Cs2MgI2Br2 (I4/mmm)

Cs2MgI2Br2 was modelled from Cs2MgBr4 (I4/mmm; itself a constructed crystal) by replacing 50% of the Br by I in an ordered pattern.

The geometry is from r2SCAN (our DFT code, 500 eV cutoff) under symmetry constraints. Single-point runs followed with G0W0@HSE06 (VASP). Values from PBEsol (our DFT code) follow a separate relaxation.

Computing times, on virtual CPUs of a shared AMD EPYC server
Method | k-points | One run
r2SCAN (our DFT code) | 5×5×5 | 40 s on 1 CPU
PBEsol (our DFT code) | 5×5×5 | 23 s on 1 CPU
r2SCAN+D3(BJ)-ATM (our DFT code) | 5×5×5 | 21 s on 1 CPU
HISS (our DFT code) | 3×3×3 | 54 s on 1 CPU
HSE06 (VASP) | 3×3×3 | not given
G0W0@HSE06 (VASP) | 2×2×2 | not given
evGW0@r2SCAN (VASP) | 2×2×2 | not given
One run is the wall time to compute the 7-atom cell from scratch, at fixed geometry with those k-points, plus any analysis of its bands, orbitals and charges, which differs between methods.

The G0W0@HSE06 gap is rough, as its basis and k-mesh aren't fully converged. Spin-orbit coupling is left out of the properties listed below, though the crystal holds I. The formation energy's elemental references include the Br2 molecule and the I2 molecule.

Property | r2SCAN | G0W0@HSE06 | PBEsol
Band gap (eV) | 3.79 | 5.68 | 3.14
Formation energy (eV/atom) | −1.884 | n/a | −1.701
Volume per atom (Å³) | 40.68 | n/a | 38.95
Mean static permittivity | 7.8 | n/a | 7.7
Bulk modulus (GPa) | n/a | n/a | 15
Harmonic-mean electron mass (m_e) | 0.404 | n/a | 0.372

In r2SCAN the gap is indirect; the valence edge is mainly I p. The self-consistent evGW0@r2SCAN in the program VASP gives a band gap of 5.81 eV.

At 0 K, r2SCAN finds no imaginary vibration at the zone centre. Its r2SCAN energy of mixing from Cs2MgBr4 and Cs2MgI4 in the I4/mmm structure is −22 meV/atom.

data_Cs2MgI2Br2
_symmetry_space_group_name_H-M 'I4/mmm'
_symmetry_Int_Tables_number 139
_cell_length_a 5.507
_cell_length_b 5.507
_cell_length_c 18.783
_cell_angle_alpha 90
_cell_angle_beta 90
_cell_angle_gamma 90
loop_
_atom_site_label
_atom_site_fract_x
_atom_site_fract_y
_atom_site_fract_z
Mg1 0 0 0
Br1 0 0.5 0
I1 0 0 0.1554
Cs1 0 0 0.3647

Mg has 4 Br at 2.75 and 2 I at 2.92 Å.